Relaxed point defects in Li4Ca4Sb3As (P-62m)

Each is one defect in a periodic cell, named by the atoms that it adds and removes. Nearby atoms may have rearranged, and its site needn't be the most stable one. Unless it was free, the lattice is the bulk crystal's, which may come from another functional.

Ca in place of one Sb atom (As9Ca37Li36Sb26, charge -1, atomic moments summing to 0.5 μB), relaxed in r2SCAN+rVV10:
108
Lattice="0 0 13.4089 14.9336 0 0 7.4668 12.9329 0" pbc="T T T"
Li 6.613 1.495 0.014
Li 10.345 4.985 0.011
Li 5.451 6.473 0.014
Li 12.92 6.465 0.012
Li 17.808 7.945 0.008
Li 14.077 11.444 0.017
Ca 4.282 0.002 2.234
Ca 14.895 0.039 2.24
Ca 8.955 2.661 2.234
Ca 1.642 2.795 2.234
Ca 12.77 3.742 2.234
Ca 5.273 3.867 2.234
Ca 8.168 6.442 2.235
As 3.736 6.473 2.234
As 11.192 6.483 2.234
Ca 15.646 6.489 2.234
Ca 12.753 9.074 2.233
Ca 20.236 9.194 2.234
Ca 9.183 10.015 2.232
Ca 16.414 10.261 2.234
As 14.983 12.931 2.234
Ca 18.891 12.929 2.234
Li 6.613 1.495 4.454
Sb 3.829 2.202 4.504
Sb 11.136 2.194 4.496
Sb 7.474 4.329 4.476
Sb 14.933 4.395 4.499
Li 2.911 5.024 4.483
Li 10.344 4.985 4.457
Li 5.451 6.473 4.454
Li 12.92 6.466 4.456
Li 10.383 7.899 4.501
Li 17.807 7.945 4.46
Sb 7.469 8.558 4.494
Sb 14.93 8.609 4.476
Sb 11.277 10.742 4.503
Sb 18.586 10.73 4.501
Li 14.076 11.445 4.45
Li 16.565 12.932 4.516
Li 2.006 0.05 4.572
Li 13.965 1.75 4.632
Li 21.369 11.198 4.596
Sb 22.387 12.914 6.636
Ca 4.486 0.004 6.717
As 7.492 0.001 6.72
Ca 11.758 0.001 6.687
Ca 8.956 2.638 6.713
Ca 1.589 2.717 6.676
Ca 5.269 3.872 6.717
Ca 12.695 3.879 6.723
Ca 8.183 6.446 6.713
As 3.731 6.462 6.717
As 11.195 6.475 6.72
Ca 15.652 6.49 6.716
Ca 5.23 9.06 6.724
Ca 12.738 9.063 6.713
Ca 9.059 10.207 6.688
Ca 16.412 10.292 6.716
Li 9.156 0 8.939
Li 6.621 1.489 8.938
Li 14.03 1.547 8.938
Sb 3.757 2.165 8.938
Sb 11.172 2.168 8.938
Sb 7.472 4.323 8.938
Sb 14.942 4.333 8.939
Li 2.891 5.001 8.939
Li 10.34 4.99 8.939
Li 5.446 6.466 8.938
Li 12.914 6.467 8.939
Li 10.358 7.931 8.939
Li 17.807 7.943 8.939
Sb 7.47 8.593 8.938
Sb 14.931 8.611 8.939
Sb 11.234 10.768 8.939
Sb 18.638 10.764 8.938
Li 14.088 11.448 8.939
Li 21.495 11.373 8.937
Li 9.264 12.927 8.939
Ca 4.487 0.005 11.161
As 7.492 0.001 11.156
Ca 11.759 0.002 11.19
Ca 8.956 2.639 11.164
Ca 1.587 2.717 11.2
Ca 5.269 3.874 11.16
Ca 12.695 3.878 11.155
Ca 8.183 6.445 11.165
As 3.73 6.461 11.161
As 11.194 6.475 11.158
Ca 15.652 6.491 11.162
Ca 5.23 9.061 11.153
Ca 12.737 9.062 11.163
Ca 9.058 10.207 11.189
Ca 16.415 10.291 11.16
Sb 22.386 12.914 11.237
Li 13.966 1.746 13.248
Li 2.004 0.047 13.307
Li 21.373 11.203 13.284
Sb 3.829 2.202 13.372
Sb 11.136 2.193 13.381
Sb 7.474 4.33 13.4
Sb 14.933 4.393 13.378
Li 2.91 5.025 13.395
Li 10.383 7.898 13.375
Sb 7.466 8.56 13.381
Sb 14.931 8.609 13.4
Sb 11.281 10.74 13.373
Sb 18.589 10.731 13.376
Li 16.566 12.931 13.359

Ca in place of one Sb atom (As9Ca37Li36Sb26, charge -3), loosely relaxed in r2SCAN+rVV10:
108
Lattice="0 0 13.4089 14.9336 0 0 7.4668 12.9329 0" pbc="T T T"
Li 10.293 4.946 0
Li 12.745 6.336 0
Li 18.03 7.848 0.001
Ca 14.964 8.637 0.008
Sb 11.266 10.75 0
Li 6.573 11.366 0
Li 14.044 11.678 0.007
Sb 0.005 0.011 2.228
Ca 9.004 2.695 2.241
Ca 16.513 2.742 2.211
Ca 5.303 3.787 2.241
Ca 12.729 3.851 2.217
Ca 8.111 6.445 2.242
Ca 20.148 9.075 2.215
Ca 9.039 10.199 2.204
Ca 11.913 12.915 2.219
Ca 19.25 12.923 2.211
As 7.441 0.175 2.276
As 11.071 6.349 2.281
As 3.878 6.391 2.278
Ca 15.778 6.446 2.295
Ca 12.621 8.961 2.28
Ca 16.377 10.459 2.299
Li 17.823 7.957 4.444
Sb 14.93 8.62 4.443
Li 14.049 11.461 4.442
Li 9.123 0.057 4.483
Li 6.603 1.524 4.479
Li 14.04 1.551 4.465
Sb 3.748 2.149 4.474
Sb 11.195 2.165 4.472
Sb 7.468 4.31 4.502
Sb 14.944 4.327 4.476
Li 2.951 5.003 4.48
Li 10.314 4.953 4.478
Li 12.914 6.439 4.453
Li 5.485 6.45 4.477
Li 10.327 7.872 4.479
Sb 7.457 8.608 4.469
Sb 11.211 10.749 4.469
Sb 18.64 10.773 4.471
Li 21.498 11.38 4.46
Li 9.263 12.926 4.462
As 7.463 0.014 6.7
Ca 8.977 2.63 6.7
Ca 16.508 2.735 6.705
Ca 5.256 3.843 6.702
Ca 12.731 3.837 6.702
As 11.194 6.45 6.703
As 3.746 6.46 6.7
Ca 8.17 6.459 6.704
Ca 15.644 6.515 6.702
Ca 12.748 9.055 6.699
Ca 20.169 9.099 6.704
Ca 9.046 10.201 6.703
Ca 16.397 10.292 6.7
Sb 7.469 12.93 6.704
Ca 11.894 12.914 6.703
Ca 19.246 12.926 6.704
Li 9.126 0.052 8.925
Li 6.602 1.523 8.929
Li 14.042 1.555 8.939
Sb 3.747 2.153 8.934
Sb 11.192 2.167 8.936
Sb 7.465 4.312 8.903
Sb 14.946 4.334 8.934
Li 2.946 5.005 8.929
Li 10.317 4.957 8.927
Li 5.485 6.45 8.927
Li 10.331 7.874 8.928
Sb 7.457 8.609 8.935
Sb 14.928 8.622 8.948
Sb 11.214 10.748 8.938
Sb 18.636 10.774 8.933
Li 21.496 11.382 8.943
Li 9.26 12.927 8.946
Li 12.918 6.442 8.952
Li 17.823 7.956 8.954
Li 14.053 11.461 8.954
As 7.445 0.174 11.125
As 3.876 6.395 11.126
As 11.084 6.358 11.129
Ca 15.769 6.459 11.112
Ca 12.642 8.967 11.13
Ca 16.373 10.453 11.108
Sb 14.934 0.012 11.177
Ca 8.999 2.694 11.164
Ca 16.511 2.743 11.192
Ca 5.302 3.793 11.161
Ca 12.725 3.852 11.186
Ca 8.116 6.446 11.164
Ca 20.149 9.079 11.189
Ca 9.043 10.201 11.196
Ca 11.916 12.914 11.186
Ca 19.244 12.922 11.198
Li 6.609 1.552 13.405
Li 14.035 1.562 13.402
Sb 3.75 2.171 13.403
Sb 11.18 2.158 13.404
Sb 7.47 4.314 13.407
Sb 14.928 4.395 13.405
Li 17.806 5.083 13.407
Li 5.501 6.426 13.406
Li 10.444 7.893 13.403
Sb 7.46 8.594 13.406
Sb 18.584 10.725 13.407
Li 9.27 12.929 13.404
Li 16.553 12.878 13.404

Ca in place of one Sb atom (As9Ca37Li36Sb26, charge +2, atomic moments summing to 0.2 μB), loosely relaxed in r2SCAN+rVV10:
108
Lattice="0 0 13.4089 14.9336 0 0 7.4668 12.9329 0" pbc="T T T"
Sb 11.203 2.159 0.018
Sb 14.935 4.317 0.009
Li 5.454 6.463 -0.001
Sb 11.263 10.769 0.007
Ca 4.454 0.012 2.234
Ca 8.96 2.729 2.233
Ca 1.832 3.013 2.232
Ca 5.345 3.874 2.233
Ca 12.706 3.855 2.233
As 3.706 6.407 2.233
Ca 8.175 6.455 2.234
As 11.192 6.483 2.233
Ca 15.619 6.49 2.234
Ca 12.747 9.06 2.234
Ca 20.201 9.148 2.233
Ca 9.084 10.112 2.234
Ca 16.389 10.169 2.234
As 15.103 12.927 2.234
Ca 18.542 12.863 2.231
Ca 14.495 0.251 2.255
Li 2.002 0.032 4.545
Li 6.656 1.496 4.484
Sb 3.845 2.187 4.488
Sb 11.205 2.158 4.452
Sb 7.496 4.325 4.479
Sb 14.935 4.318 4.457
Li 2.937 5.036 4.525
Li 10.346 5.004 4.475
Li 5.453 6.461 4.468
Li 12.907 6.469 4.471
Li 10.374 7.913 4.489
Li 17.799 7.917 4.482
Sb 7.459 8.575 4.476
Sb 14.921 8.589 4.477
Sb 18.597 10.716 4.492
Sb 11.262 10.768 4.46
Li 14.101 11.433 4.475
Li 16.552 12.917 4.592
Li 21.375 11.17 4.665
Li 13.924 1.789 4.848
Sb 7.479 12.926 6.625
Ca 8.972 2.641 6.72
Ca 1.628 2.75 6.707
Ca 5.301 3.865 6.726
As 3.724 6.433 6.713
Ca 8.182 6.446 6.716
As 11.193 6.488 6.706
Ca 15.645 6.48 6.719
Ca 5.219 9.028 6.734
Ca 12.739 9.071 6.715
Ca 9.068 10.179 6.694
Ca 16.416 10.273 6.729
Ca 11.963 12.93 6.725
As 14.97 12.931 6.723
Ca 19.216 12.909 6.712
Ca 12.678 3.911 6.758
Li 6.636 1.485 8.939
Li 14.028 1.573 8.935
Sb 3.78 2.164 8.939
Sb 11.181 2.171 8.935
Sb 7.482 4.315 8.937
Sb 14.94 4.329 8.938
Li 2.904 5.002 8.939
Li 10.324 5.004 8.939
Li 5.455 6.451 8.938
Li 12.917 6.491 8.939
Li 10.361 7.929 8.939
Li 17.798 7.924 8.938
Sb 7.473 8.599 8.936
Sb 14.929 8.606 8.941
Sb 18.642 10.743 8.936
Sb 11.233 10.762 8.94
Li 6.557 11.348 8.936
Li 14.091 11.442 8.939
Li 9.303 12.929 8.941
Li 16.621 12.926 8.938
Ca 12.681 3.904 11.12
Ca 5.221 9.033 11.143
Ca 16.419 10.273 11.146
Ca 8.972 2.643 11.156
Ca 1.625 2.747 11.17
Ca 5.301 3.868 11.151
As 3.725 6.436 11.163
Ca 8.183 6.448 11.16
As 11.195 6.485 11.17
Ca 15.646 6.478 11.158
Ca 12.737 9.069 11.161
Ca 9.066 10.182 11.184
Sb 7.475 12.927 11.246
Ca 11.963 12.929 11.153
As 14.971 12.931 11.153
Ca 19.213 12.91 11.163
Li 13.926 1.777 13.044
Li 21.376 11.181 13.221
Li 1.995 0.032 13.339
Li 16.552 12.918 13.283
Li 6.657 1.497 13.391
Sb 3.845 2.187 13.388
Sb 7.497 4.326 13.399
Li 2.938 5.036 13.351
Li 10.346 5.004 13.4
Li 12.908 6.467 13.404
Li 10.375 7.913 13.388
Li 17.799 7.918 13.393
Sb 7.46 8.577 13.403
Sb 14.92 8.589 13.396
Sb 18.595 10.716 13.385
Li 14.103 11.432 13.4

Ca in place of one Sb atom (As9Ca37Li36Sb26, charge +4, atomic moments summing to 0.2 μB), relaxed in r2SCAN+rVV10:
108
Lattice="0 0 13.4089 14.9336 0 0 7.4668 12.9329 0" pbc="T T T"
Ca 16.984 5.193 -0.001
Li 5.533 6.842 0.001
As 7.421 0.027 2.207
Ca 11.729 0.008 2.245
Ca 8.942 2.648 2.235
As 3.703 6.358 2.154
Ca 8.142 6.452 2.236
As 11.186 6.458 2.223
Ca 12.701 9.066 2.236
Ca 16.396 10.337 2.235
Ca 11.859 12.894 2.248
Sb 22.347 12.91 2.238
Ca 12.627 3.833 2.311
Ca 20.174 9.158 2.266
Ca 9.037 10.203 2.251
Ca 1.576 2.566 2.447
Ca 5.311 3.703 2.447
Ca 15.577 6.633 2.574
Li 9.115 0.017 4.469
Li 6.613 1.453 4.533
Li 13.961 1.502 4.495
Sb 3.746 2.092 4.533
Sb 11.128 2.167 4.469
Sb 7.475 4.326 4.492
Sb 14.897 4.322 4.453
Li 2.891 4.976 4.521
Li 10.299 4.989 4.494
Li 5.446 6.467 4.497
Li 12.834 6.487 4.522
Li 10.321 7.918 4.467
Sb 7.433 8.583 4.46
Sb 14.891 8.722 4.532
Sb 11.202 10.74 4.461
Sb 18.603 10.771 4.461
Li 21.46 11.367 4.483
Li 14.037 11.479 4.481
Li 9.223 12.848 4.516
Li 17.812 8.016 4.59
As 7.45 0.028 6.702
Ca 8.946 2.63 6.701
Ca 1.543 2.665 6.702
Ca 5.267 3.838 6.703
Ca 12.641 3.821 6.701
Ca 8.16 6.461 6.702
As 11.177 6.466 6.702
Ca 15.605 6.513 6.702
As 18.635 6.456 6.703
Ca 12.654 9.089 6.702
Ca 20.178 9.125 6.702
Ca 9.015 10.181 6.702
Ca 16.41 10.392 6.702
Ca 11.896 12.859 6.703
Ca 19.198 12.928 6.702
Sb 22.344 12.901 6.702
Li 17.812 8.016 8.815
Li 9.115 0.017 8.935
Li 6.613 1.453 8.871
Li 13.961 1.503 8.909
Sb 3.745 2.091 8.871
Sb 11.128 2.167 8.933
Sb 7.475 4.325 8.913
Sb 14.896 4.322 8.949
Li 2.891 4.975 8.884
Li 10.299 4.989 8.911
Li 5.446 6.466 8.906
Li 12.834 6.486 8.882
Li 10.321 7.918 8.938
Sb 7.434 8.582 8.945
Sb 14.891 8.722 8.874
Sb 11.203 10.74 8.944
Sb 18.603 10.771 8.944
Li 21.46 11.367 8.923
Li 14.037 11.479 8.924
Li 9.222 12.848 8.888
Ca 15.576 6.631 10.831
Ca 1.575 2.566 10.958
Ca 5.311 3.7 10.957
Ca 12.627 3.832 11.092
Ca 20.174 9.157 11.139
As 7.421 0.028 11.198
Ca 11.729 0.009 11.159
Ca 8.943 2.648 11.169
Ca 8.141 6.452 11.169
As 11.186 6.458 11.182
Ca 12.702 9.066 11.17
Ca 9.037 10.203 11.154
Ca 16.396 10.337 11.169
Ca 11.859 12.894 11.158
Sb 22.346 12.911 11.167
As 3.704 6.356 11.252
Li 9.11 0.028 13.406
Li 13.961 1.381 13.407
Li 6.571 1.517 13.407
Sb 3.562 2.292 13.407
Sb 11.226 2.251 13.407
Sb 7.359 4.312 13.407
Li 4.679 4.787 13.404
Li 10.3 4.999 13.407
Li 12.735 6.531 13.406
Li 10.304 7.948 13.407
Li 17.832 8.071 13.407
Sb 14.986 8.269 13.407
Sb 7.476 8.653 13.407
Sb 11.242 10.759 13.407
Sb 18.591 10.777 13.406
Li 21.471 11.357 13.407
Li 14.029 11.535 13.407
Li 9.197 12.905 13.407

Ca in place of one Sb atom (As9Ca37Li36Sb26, charge -2, atomic moments summing to 0.2 μB), relaxed in r2SCAN+rVV10:
108
Lattice="0 0 13.4089 14.9336 0 0 7.4668 12.9329 0" pbc="T T T"
Li 6.605 1.492 0.014
Sb 7.468 4.318 -0.001
Li 10.341 4.977 0.014
Li 5.456 6.469 0.016
Li 12.921 6.466 0.016
Li 17.808 7.957 0.013
Li 14.071 11.442 0.015
Ca 4.253 0.004 2.233
As 7.474 0.001 2.233
Ca 14.929 0.004 2.235
Ca 8.964 2.636 2.233
Ca 1.659 2.863 2.233
Ca 12.805 3.687 2.235
Ca 5.27 3.852 2.234
Ca 8.17 6.448 2.236
As 3.73 6.461 2.235
As 11.197 6.473 2.235
Ca 15.636 6.486 2.235
Ca 12.737 9.08 2.234
Ca 20.27 9.251 2.235
Ca 9.115 10.082 2.236
Ca 16.432 10.298 2.233
Ca 19.07 12.928 2.232
Li 9.116 0 4.493
Li 6.604 1.491 4.454
Sb 3.809 2.198 4.499
Sb 11.122 2.195 4.499
Sb 7.468 4.316 4.47
Sb 14.939 4.403 4.498
Li 2.908 5.034 4.492
Li 10.342 4.977 4.452
Li 5.454 6.469 4.452
Li 12.92 6.466 4.453
Li 10.374 7.901 4.489
Li 17.809 7.958 4.452
Sb 7.47 8.529 4.499
Sb 14.931 8.618 4.468
Sb 11.278 10.737 4.499
Sb 18.591 10.738 4.499
Li 14.071 11.443 4.453
Li 13.928 1.753 4.582
Li 6.466 11.182 4.579
Li 9.477 12.931 4.581
Ca 4.476 0.002 6.718
As 7.481 0.001 6.72
Sb 14.926 0.003 6.651
Ca 8.953 2.626 6.714
Ca 1.574 2.721 6.677
Ca 5.264 3.869 6.714
Ca 12.7 3.875 6.718
Ca 8.185 6.442 6.716
As 3.73 6.461 6.723
As 11.197 6.472 6.723
Ca 15.651 6.491 6.715
Ca 5.232 9.06 6.718
Ca 12.732 9.063 6.715
Ca 9.037 10.216 6.675
Ca 16.421 10.309 6.714
Ca 19.248 12.93 6.68
Li 1.79 0.002 8.938
Li 9.163 0.001 8.939
Li 6.613 1.484 8.937
Li 14.037 1.552 8.941
Sb 3.754 2.168 8.939
Sb 11.174 2.164 8.94
Sb 7.468 4.315 8.936
Sb 14.94 4.339 8.942
Li 2.886 5 8.939
Li 10.344 4.983 8.94
Li 5.446 6.468 8.938
Li 12.914 6.466 8.938
Li 10.353 7.934 8.939
Li 17.81 7.95 8.94
Sb 7.471 8.595 8.94
Sb 14.933 8.619 8.941
Sb 11.221 10.765 8.94
Sb 18.643 10.769 8.94
Li 14.08 11.45 8.937
Li 21.503 11.384 8.941
Ca 4.476 0.002 11.16
As 7.482 0 11.155
Sb 14.93 0.003 11.226
Ca 8.953 2.629 11.163
Ca 1.575 2.722 11.2
Ca 5.265 3.871 11.161
Ca 12.698 3.875 11.159
Ca 8.184 6.442 11.162
As 11.196 6.474 11.155
Ca 15.649 6.49 11.162
As 18.66 6.459 11.156
Ca 5.229 9.059 11.159
Ca 12.731 9.063 11.161
Ca 9.037 10.214 11.2
Ca 16.422 10.307 11.163
Ca 19.25 12.93 11.202
Li 2.013 0.001 13.296
Li 13.926 1.748 13.297
Li 6.46 11.187 13.298
Li 9.117 0 13.377
Sb 3.812 2.201 13.375
Sb 11.123 2.196 13.377
Sb 14.936 4.4 13.377
Li 2.909 5.037 13.385
Li 10.375 7.899 13.387
Sb 7.467 8.534 13.378
Sb 14.93 8.616 13.406
Sb 11.278 10.735 13.377
Sb 18.591 10.736 13.376

Ca in place of one Li atom (As18Ca73Li71Sb54, charge +1), relaxed in r2SCAN+rVV10:
216
Lattice="14.9336 0 -8.9392 -7.4668 12.9329 -8.9392 7.4668 12.9329 8.9392" pbc="T T T"
Ca 4.323 12.93 -15.657
Ca 9.044 10.182 -15.642
Sb 7.487 12.929 -15.643
Ca 9.009 15.686 -15.627
Li 10.358 7.911 -13.403
Li 6.577 11.374 -13.413
Li 1.693 12.913 -13.443
Li 9.245 12.933 -13.387
Li 6.575 14.486 -13.411
Li 10.34 17.972 -13.392
Ca 12.702 3.844 -11.175
Ca 8.178 6.444 -11.174
As 11.196 6.473 -11.173
Ca 5.262 9.085 -11.183
Ca 12.724 9.073 -11.165
Ca 1.53 10.249 -11.197
Ca 9.043 10.194 -11.167
Ca -3.125 12.903 -11.244
As 0.04 12.882 -11.238
Ca 4.324 12.922 -11.193
Sb 7.465 12.935 -11.173
Ca 11.899 12.936 -11.17
Ca 1.569 15.622 -11.246
Ca 9.04 15.671 -11.167
Ca 5.258 16.771 -11.175
Ca 12.722 16.799 -11.167
Ca 8.172 19.427 -11.171
As 11.193 19.405 -11.172
Ca 12.712 22.038 -11.172
Li 14.036 1.556 -8.941
Sb 11.173 2.174 -8.94
Sb 7.465 4.314 -8.938
Sb 14.919 4.352 -8.939
Li 10.341 4.985 -8.941
Li 5.45 6.469 -8.943
Li 12.907 6.473 -8.939
Li 2.886 7.936 -8.942
Li 10.361 7.922 -8.94
Sb 7.465 8.59 -8.942
Sb 14.93 8.627 -8.939
Sb 3.725 10.744 -8.942
Sb -3.68 10.786 -8.941
Sb 11.229 10.768 -8.942
Li -0.838 11.274 -8.936
Li 6.579 11.378 -8.94
Li 14.076 11.453 -8.939
Li 1.825 12.823 -8.94
Li -5.692 12.933 -8.94
Li 9.263 12.936 -8.94
Ca -0.817 14.353 -8.94
Li 14.076 14.42 -8.94
Li 6.57 14.48 -8.939
Sb 3.674 15.095 -8.941
Sb 11.227 15.105 -8.944
Sb 7.457 17.274 -8.941
Li 2.888 17.935 -8.939
Li 10.362 17.95 -8.94
Li 5.45 19.399 -8.942
Li 12.914 19.403 -8.939
Li 10.343 20.886 -8.942
Li 14.039 24.312 -8.941
Ca 8.963 2.629 -6.711
Ca 12.71 3.85 -6.714
Ca 5.255 3.868 -6.713
Ca 0.705 6.472 -6.702
As 3.725 6.477 -6.704
Ca 8.182 6.457 -6.713
As 11.199 6.479 -6.706
Ca 15.626 6.499 -6.701
Ca -2.205 9.06 -6.693
Ca 5.264 9.095 -6.703
Ca 12.727 9.087 -6.704
Ca 9.051 10.204 -6.709
Ca 1.53 10.251 -6.687
Ca 16.428 10.31 -6.701
Ca 4.326 12.924 -6.69
Sb 7.467 12.936 -6.705
Ca 11.902 12.937 -6.705
As 14.938 12.936 -6.706
Ca 16.427 15.562 -6.705
Ca 9.052 15.666 -6.705
Ca 5.265 16.765 -6.703
Ca 12.728 16.787 -6.706
Ca -2.253 16.872 -6.659
Ca 0.714 19.421 -6.69
As 3.725 19.387 -6.705
Ca 8.181 19.414 -6.71
As 11.198 19.395 -6.71
Ca 15.644 19.378 -6.705
Ca 5.257 21.998 -6.716
Ca 12.719 22.022 -6.71
Ca 8.969 23.231 -6.714
Ca -3.128 12.903 -6.637
As 0.039 12.881 -6.644
Ca 1.569 15.623 -6.634
Li 6.606 1.493 -4.482
Sb 3.754 2.184 -4.47
Sb 11.19 2.169 -4.485
Sb -0.013 4.346 -4.473
Sb 7.461 4.326 -4.47
Sb 14.922 4.352 -4.464
Li 2.875 5.032 -4.485
Li 10.353 5 -4.491
Li -2.027 6.464 -4.467
Li 5.444 6.494 -4.486
Li 12.913 6.475 -4.469
Li 10.366 7.93 -4.476
Li 2.875 7.957 -4.46
Li 17.8 7.97 -4.465
Sb -0.003 8.617 -4.467
Sb 7.469 8.6 -4.473
Sb 14.929 8.627 -4.467
Sb -3.708 10.749 -4.46
Sb 3.715 10.76 -4.464
Sb 11.23 10.767 -4.47
Sb 18.639 10.767 -4.467
Li 6.578 11.385 -4.467
Li 14.075 11.455 -4.469
Li 9.264 12.936 -4.47
Li 16.607 12.938 -4.469
Li -0.862 14.427 -4.458
Li 14.076 14.42 -4.471
Li 6.582 14.486 -4.464
Sb -3.714 15.117 -4.47
Sb 3.723 15.102 -4.457
Sb 11.23 15.104 -4.47
Sb 18.637 15.111 -4.47
Sb 14.934 17.245 -4.47
Sb -0.007 17.261 -4.472
Sb 7.466 17.274 -4.473
Li 10.365 17.944 -4.474
Li 17.806 17.914 -4.471
Li -2.028 19.431 -4.451
Li 5.451 19.393 -4.475
Li 12.917 19.396 -4.474
Li 2.896 20.851 -4.471
Li 10.35 20.874 -4.486
Sb -0.003 21.535 -4.466
Sb 7.465 21.545 -4.479
Sb 14.935 21.52 -4.471
Sb 3.761 23.68 -4.482
Sb 11.184 23.688 -4.479
Li 6.62 24.361 -4.501
Li -0.848 11.43 -4.442
Li 1.692 12.915 -4.439
Li 2.886 17.927 -4.449
Ca 1.54 2.75 -2.252
Ca 5.216 3.937 -2.279
Ca 8.184 6.488 -2.25
Ca 0.693 6.489 -2.233
As 3.713 6.493 -2.235
As 11.193 6.462 -2.236
Ca 5.256 9.112 -2.233
Ca 12.725 9.08 -2.235
Ca 9.051 10.213 -2.236
Ca 1.5 10.3 -2.228
Ca 16.428 10.31 -2.235
As 0.004 12.936 -2.237
Ca 4.317 12.933 -2.222
Sb 7.469 12.937 -2.234
Ca 11.903 12.936 -2.235
As 14.938 12.936 -2.234
Ca 19.244 12.938 -2.236
Ca 1.496 15.564 -2.231
Ca 16.428 15.561 -2.235
Ca 9.051 15.665 -2.235
Ca 5.257 16.771 -2.227
Ca 12.726 16.789 -2.237
Ca 0.71 19.388 -2.228
As 3.731 19.407 -2.235
Ca 8.18 19.402 -2.244
As 11.195 19.401 -2.239
Ca 5.264 21.993 -2.248
Ca 1.578 23.124 -2.235
Sb 3.7 2.204 0.001
Sb 7.473 4.373 0.001
Li 2.861 5.053 0.001
Li 5.43 6.512 0.002
Li 10.362 7.925 -0.002
Li 2.862 7.977 0.003
Sb 7.465 8.604 0.001
Sb 14.931 8.621 -0.001
Sb 3.704 10.765 0.002
Sb 11.23 10.764 0.001
Sb 18.643 10.762 -0.002
Li 6.569 11.389 -0.001
Li 14.076 11.451 -0.002
Li 1.674 12.937 0.001
Li 9.26 12.937 0
Li 16.61 12.936 -0.002
Li 14.076 14.419 -0.002
Li 6.568 14.488 -0.001
Sb 3.703 15.111 -0.001
Sb 11.229 15.105 0.003
Sb 0 17.247 -0.002
Sb 7.465 17.275 -0.001
Li 2.874 17.914 0
Li 10.361 17.947 -0.003
Li 5.446 19.391 0
Li 2.899 20.847 0
Sb 0.004 21.528 -0.001
Sb 7.473 21.53 -0.002
As 3.712 6.495 2.237
Ca 5.248 9.118 2.238
Ca 9.042 10.212 2.226
Ca 4.301 12.939 2.236
Sb 7.457 12.937 2.232
Ca 11.902 12.934 2.229
As 14.939 12.933 2.233
Ca 9.037 15.666 2.226
Ca 5.243 16.771 2.231
As 3.729 19.408 2.232
Li 9.241 12.935 4.447
Li 6.565 11.387 4.47
Li 6.56 14.488 4.465
Sb 7.479 12.931 6.702
